Crystal record: Ta8Ru3Cu (P4/mmm)

Ta8Ru3Cu was derived from Zr8Ru3Zn (P4/mmm; itself a constructed crystal) by replacing Zr by Ta, then replacing Zn by Cu.

We optimised the atoms and lattice with plane-wave r2SCAN in our DFT code, keeping the symmetry. We then ran LDA (VASP) on the result. For comparison we relaxed it with PBEsol (our DFT code) and the machine-learned potential MACE-MPA-0.

Computing times, on virtual CPUs of a shared AMD EPYC server
Method | k-points | One run
r2SCAN (our DFT code) | 10×10×2 | 73 s on 1 CPU
PBEsol (our DFT code) | 10×10×2 | 54 s on 1 CPU
LDA (VASP) | 10×10×2 | not given
r2SCAN+SOC (our DFT code) | 10×10×2 | 94 s on 2 CPUs
MACE-MPA-0 | n/a | under 1 s on 1 CPU
One run is the wall time to compute the 12-atom cell from scratch, at fixed geometry with those k-points, plus any analysis of its bands, orbitals and charges, which differs between methods.

The density of states is a broadened average over interpolated bands, and can be 20% or more from the value at the Fermi level itself.

data_Ta8Ru3Cu
_symmetry_space_group_name_H-M 'P4/mmm'
_symmetry_Int_Tables_number 123
_cell_length_a 3.189
_cell_length_b 3.189
_cell_length_c 19.305
_cell_angle_alpha 90
_cell_angle_beta 90
_cell_angle_gamma 90
loop_
_atom_site_label
_atom_site_fract_x
_atom_site_fract_y
_atom_site_fract_z
Cu1 0 0 0.5
Ta1 0 0 0.1703
Ta2 0 0 0.3347
Ta3 0.5 0.5 0.0822
Ta4 0.5 0.5 0.4236
Ru1 0 0 0
Ru2 0.5 0.5 0.2518

Formation energy (eV/atom): r2SCAN gives −0.209, PBEsol gives −0.166, MACE-MPA-0 gives −0.182
Volume per atom (Å³): r2SCAN gives 16.37, PBEsol gives 16.10, MACE-MPA-0 gives 16.47
Bulk modulus (GPa): r2SCAN gives 238, PBEsol gives 241, MACE-MPA-0 gives 240
Density of states within 0.4 eV of E_F (states/eV per atom): r2SCAN gives 0.72, PBEsol gives 0.75, LDA gives 0.78
Shear modulus (GPa): r2SCAN gives 68, PBEsol gives 61, MACE-MPA-0 gives 65
Highest phonon at Γ (cm⁻¹): PBEsol gives 202, MACE-MPA-0 gives 180

It has no band gap in r2SCAN, and the states at the Fermi level are mainly Ta d and Ru d.

At 0 K, PBEsol finds no imaginary vibration at the zone centre, though MACE-MPA-0 finds a vibration that is very soft or unstable.